Relaxed structures: Ca4NiO6

In Ca4NiO6, one Ni atom in 4 was replaced by Co, Pd or Pt. All runs used one cell of 44 atoms, in which the atoms and the lattice relaxed.

Co substituting for Ni in Ca4NiO6 (R-3c), 1 in 4, spin-polarized, relaxed in r2SCAN:
{"group": "R-3", "cell": {"a": 9.094, "c": 22.135}, "sites": [["Ca", "6c", 0, 0, 0.1249], ["Ca", "6c", 0, 0, 0.375], ["Ca", "18f", 0.0003, 0.6294, 0.3751], ["Ca", "18f", 0.0005, 0.3709, 0.1248], ["Co", "3a", 0, 0, 0], ["Ni", "3b", 0, 0, 0.5], ["Ni", "6c", 0, 0, 0.25], ["O", "18f", 0.0286, 0.1842, 0.5497], ["O", "18f", 0.0294, 0.8448, 0.2998], ["O", "18f", 0.0298, 0.8452, 0.7997], ["O", "18f", 0.0301, 0.1851, 0.0497]]}

Co substituting for Ni in Ca4NiO6 (R-3c), 1 in 4, spin-polarized, relaxed in PBEsol:
{"group": "R-3", "cell": {"a": 9.041, "c": 22.028}, "sites": [["Ca", "6c", 0, 0, 0.1248], ["Ca", "6c", 0, 0, 0.375], ["Ca", "18f", 0.0003, 0.629, 0.3751], ["Ca", "18f", 0.0005, 0.3713, 0.1248], ["Co", "3a", 0, 0, 0], ["Ni", "3b", 0, 0, 0.5], ["Ni", "6c", 0, 0, 0.25], ["O", "18f", 0.0287, 0.185, 0.5499], ["O", "18f", 0.0295, 0.8441, 0.2999], ["O", "18f", 0.0299, 0.8445, 0.7998], ["O", "18f", 0.0301, 0.1858, 0.0497]]}

Pd substituting for Ni in Ca4NiO6 (R-3c), 1 in 4, relaxed in r2SCAN:
{"group": "R-3", "cell": {"a": 9.14, "c": 22.206}, "sites": [["Ca", "6c", 0, 0, 0.1262], ["Ca", "6c", 0, 0, 0.3754], ["Ca", "18f", 0.0015, 0.3718, 0.1251], ["Ca", "18f", 0.0046, 0.6327, 0.3753], ["Ni", "3b", 0, 0, 0.5], ["Ni", "6c", 0, 0, 0.2504], ["O", "18f", 0.0243, 0.1816, 0.5495], ["O", "18f", 0.0296, 0.8457, 0.3], ["O", "18f", 0.0304, 0.8463, 0.7992], ["O", "18f", 0.0373, 0.1957, 0.0526], ["Pd", "3a", 0, 0, 0]]}

Pd substituting for Ni in Ca4NiO6 (R-3c), 1 in 4, relaxed in PBEsol:
{"group": "R-3", "cell": {"a": 9.087, "c": 22.101}, "sites": [["Ca", "6c", 0, 0, 0.1263], ["Ca", "6c", 0, 0, 0.3754], ["Ca", "18f", 0.0016, 0.3721, 0.1251], ["Ca", "18f", 0.0047, 0.6323, 0.3753], ["Ni", "3b", 0, 0, 0.5], ["Ni", "6c", 0, 0, 0.2504], ["O", "18f", 0.0244, 0.1824, 0.5496], ["O", "18f", 0.0296, 0.8449, 0.3001], ["O", "18f", 0.0305, 0.8456, 0.7993], ["O", "18f", 0.0374, 0.1961, 0.0526], ["Pd", "3a", 0, 0, 0]]}

Pt substituting for Ni in Ca4NiO6 (R-3c), 1 in 4, relaxed in r2SCAN:
{"group": "R-3", "cell": {"a": 9.149, "c": 22.222}, "sites": [["Ca", "6c", 0, 0, 0.1266], ["Ca", "6c", 0, 0, 0.3755], ["Ca", "18f", 0.002, 0.3716, 0.1251], ["Ca", "18f", 0.0056, 0.6339, 0.3754], ["Ni", "3b", 0, 0, 0.5], ["Ni", "6c", 0, 0, 0.2505], ["O", "18f", 0.0231, 0.181, 0.5494], ["O", "18f", 0.0295, 0.8457, 0.3001], ["O", "18f", 0.0306, 0.8465, 0.799], ["O", "18f", 0.0383, 0.1969, 0.053], ["Pt", "3a", 0, 0, 0]]}

Pt substituting for Ni in Ca4NiO6 (R-3c), 1 in 4, relaxed in PBEsol:
{"group": "R-3", "cell": {"a": 9.096, "c": 22.117}, "sites": [["Ca", "6c", 0, 0, 0.1268], ["Ca", "6c", 0, 0, 0.3755], ["Ca", "18f", 0.0021, 0.3718, 0.125], ["Ca", "18f", 0.0058, 0.6335, 0.3754], ["Ni", "3b", 0, 0, 0.5], ["Ni", "6c", 0, 0, 0.2506], ["O", "18f", 0.0233, 0.1818, 0.5496], ["O", "18f", 0.0294, 0.8448, 0.3002], ["O", "18f", 0.0307, 0.8458, 0.7991], ["O", "18f", 0.0384, 0.1973, 0.0531], ["Pt", "3a", 0, 0, 0]]}
